Relaxed structures from a DFT study of one Pd atom on free-standing graphene with a six-atom hole (one ring) whose 6 rim atoms are replaced by O

They can include metastable forms and reference structures, such as a clean host or a free molecule. Learned potentials proposed many of the starting structures, and made any amorphous part.

A slab (C60O6Pd), relaxed in r2SCAN+rVV10:
67
Lattice="14.7285 0 0 -7.3642 12.7552 0 0 0 14" pbc="T T F"
C 3.642 0.705 5.931
C 6.123 0.707 5.949
O 2.445 1.412 5.931
C 4.886 1.401 5.941
O 12.288 1.432 5.881
O -0.003 2.829 5.934
C 2.429 2.802 5.938
C 4.896 2.828 5.946
C 1.21 3.507 5.939
C 3.656 3.53 5.943
C -1.23 4.939 5.948
C 1.228 4.934 5.943
C 3.672 4.948 5.947
C 6.129 4.963 5.948
C -2.451 5.661 5.95
C 0 5.658 5.943
C 2.448 5.656 5.947
C 4.91 5.665 5.947
C 7.363 5.683 5.945
C -2.454 7.091 5.939
C -0.001 7.073 5.939
C 4.913 7.095 5.948
C 7.364 7.097 5.939
C 9.812 7.1 5.94
C -3.692 7.808 5.934
C -1.235 7.793 5.936
C 1.232 7.79 5.943
C 6.135 7.817 5.941
C 8.592 7.822 5.932
C -3.708 9.226 5.926
C -1.242 9.22 5.936
C 6.153 9.24 5.936
C 8.574 9.249 5.922
C -2.468 9.928 5.929
C -0.001 9.926 5.948
C 4.935 9.941 5.943
O 7.361 9.926 5.917
C -4.935 9.954 5.92
O -4.919 11.344 5.916
O 4.924 11.324 5.873
C -2.478 11.354 5.93
C -1.241 12.049 5.943
C -3.722 12.051 5.925
C 8.605 0.711 6
C 7.366 1.42 5.967
C 7.363 2.829 5.964
C 9.827 2.834 5.987
C 12.299 2.815 5.955
C -1.211 3.516 5.95
C 6.122 3.536 5.953
C 8.6 3.54 5.964
C 11.07 3.538 5.976
C 8.596 4.966 5.952
C 11.053 4.954 5.964
C 9.815 5.671 5.954
C 2.45 7.085 5.952
C 3.689 7.802 5.957
C 1.235 9.216 5.95
C 3.706 9.218 5.964
C 2.463 9.922 5.975
C 0.001 11.336 5.957
C 2.47 11.339 6.043
C 1.241 12.045 5.995
C 9.834 1.417 6.052
C 11.109 0.731 6.169
C 3.745 12.024 6.165
Pd 3.672 12.751 8.127

A slab (C60O6Pd, net moment 0.1 μB), relaxed in r2SCAN+rVV10:
67
Lattice="14.7285 0 0 -7.3642 12.7552 0 0 0 14" pbc="T T F"
C 3.669 0.654 7
C 6.149 0.659 7.002
C 8.631 0.66 7.002
C 11.111 0.656 7.001
O 2.468 1.361 6.998
C 4.912 1.355 7.001
C 7.39 1.372 7.002
C 9.868 1.356 7.002
O 12.311 1.364 7.003
O 0.025 2.773 7.001
C 2.455 2.755 6.999
C 4.923 2.78 7
C 7.39 2.781 7.001
C 9.856 2.781 7.001
C 12.323 2.757 7.001
C -1.188 3.459 7
C 1.239 3.458 7
C 3.684 3.482 6.999
C 6.151 3.489 7
C 8.629 3.489 7.001
C 11.096 3.483 7.001
C -1.203 4.886 7
C 1.254 4.885 7
C 3.7 4.901 6.999
C 6.157 4.916 6.999
C 8.623 4.917 7
C 11.08 4.902 7
C -2.423 5.609 7
C 0.026 5.608 7
C 2.475 5.609 6.999
C 4.938 5.62 6.999
C 7.39 5.636 6.999
C 9.843 5.62 7
C -2.426 7.04 7
C 0.026 7.025 7
C 2.479 7.04 7
C 4.941 7.052 6.999
C 7.39 7.052 6.999
C 9.84 7.052 7
C -1.207 7.744 7
C 1.26 7.744 7
C -3.664 7.758 6.999
C 3.717 7.759 6.999
C 6.162 7.775 6.998
C 8.619 7.775 7
C -3.68 9.177 6.999
C -1.213 9.172 7
C 1.266 9.172 7.001
C 3.733 9.178 7
C 6.178 9.202 6.999
C 8.604 9.201 7
C -4.907 9.903 6.999
C -2.439 9.88 7
C 0.027 9.88 7.001
C 2.493 9.88 7.001
C 4.961 9.905 7
O 7.392 9.888 6.999
O -4.894 11.297 6.997
C -2.451 11.305 7
C 0.026 11.288 7.002
C 2.504 11.306 7.001
O 4.949 11.299 7.002
C -3.694 12.004 7
C -1.214 12.001 7.001
C 1.268 12.001 7.002
C 3.747 12.006 7.001
Pd 7.389 12.704 7.001
